Relaxed surfaces of Cu2Ga2TeS3 (C2)

Miller indices refer to the conventional cell with roughly a = 12.2 Å, b = 5.5 Å, c = 5.5 Å, beta = 116.4°. A slab's termination, or an adsorbate's site, needn't be the most stable one. Unless it was free, the lattice is the bulk crystal's, which may come from another functional.

A (101) slab with C added as an adsorbate (CCu8Ga8S12Te4), relaxed in RPBE with the first 16 atoms held:
33
Lattice="5.6084 0 0 0 15.7592 0 0 0 20.4358" pbc="T T F"
Te 4.343 13.898 5.592
S 4.272 5.951 5.81
S 4.347 10.009 5.774
S 4.258 2.154 6.052
Ga 3.438 8.081 6.36
Cu 3.154 0.2 6.528
Cu 3.159 11.784 6.526
Ga 3.278 4.109 6.726
Cu 5.477 5.84 7.832
Cu 5.389 10.25 7.847
Ga 0.107 1.951 7.89
Te 1.341 8.031 7.9
Ga 5.58 13.851 7.872
S 1.438 0.067 8.016
S 1.387 4.036 8.046
S 1.436 11.961 8.044
S 4.197 6.049 9.916
S 4.249 10.027 9.9
S 4.227 13.892 9.876
Ga 2.942 8.118 10.035
Te 4.198 2.148 10.1
Ga 2.773 11.985 10.058
Cu 2.642 15.714 10.071
Cu 2.395 4.468 10.333
Ga 0.542 6.005 11.261
Cu 0.35 9.871 11.386
Cu 0.304 13.954 11.403
Ga 0.85 1.838 11.496
C 1.228 3.815 11.734
S 1.521 7.987 11.882
S 1.593 15.648 12.162
Te 1.556 11.896 12.354
S 0.405 4.505 13.069

A (101) slab with C added as an adsorbate (CCu8Ga8S12Te4), relaxed in RPBE with the first 16 atoms held:
33
Lattice="5.6084 0 0 0 15.7592 0 0 0 20.4358" pbc="T T F"
Te 4.343 13.898 5.592
S 4.272 5.951 5.81
S 4.347 10.009 5.774
S 4.258 2.154 6.052
Ga 3.438 8.081 6.36
Cu 3.154 0.2 6.528
Cu 3.159 11.784 6.526
Ga 3.278 4.109 6.726
Cu 5.477 5.84 7.832
Cu 5.389 10.25 7.847
Ga 0.107 1.951 7.89
Te 1.341 8.031 7.9
Ga 5.58 13.851 7.872
S 1.438 0.067 8.016
S 1.387 4.036 8.046
S 1.436 11.961 8.044
S 4.199 6.098 9.893
S 4.245 10.048 9.893
S 4.206 13.855 9.881
Ga 2.915 8.165 10.036
Ga 2.745 11.974 10.048
Te 4.236 2.132 10.086
Cu 2.679 4.237 10.131
Cu 2.563 15.494 10.195
Ga 1.019 2.347 11.3
Ga 0.437 6.123 11.256
Cu 0.327 9.96 11.378
C 1.48 0.381 11.622
Cu 0.051 13.652 11.614
S 1.466 8.046 11.878
S 1.532 4.425 12.236
Te 1.661 11.873 12.406
S 0.39 15.623 12.758
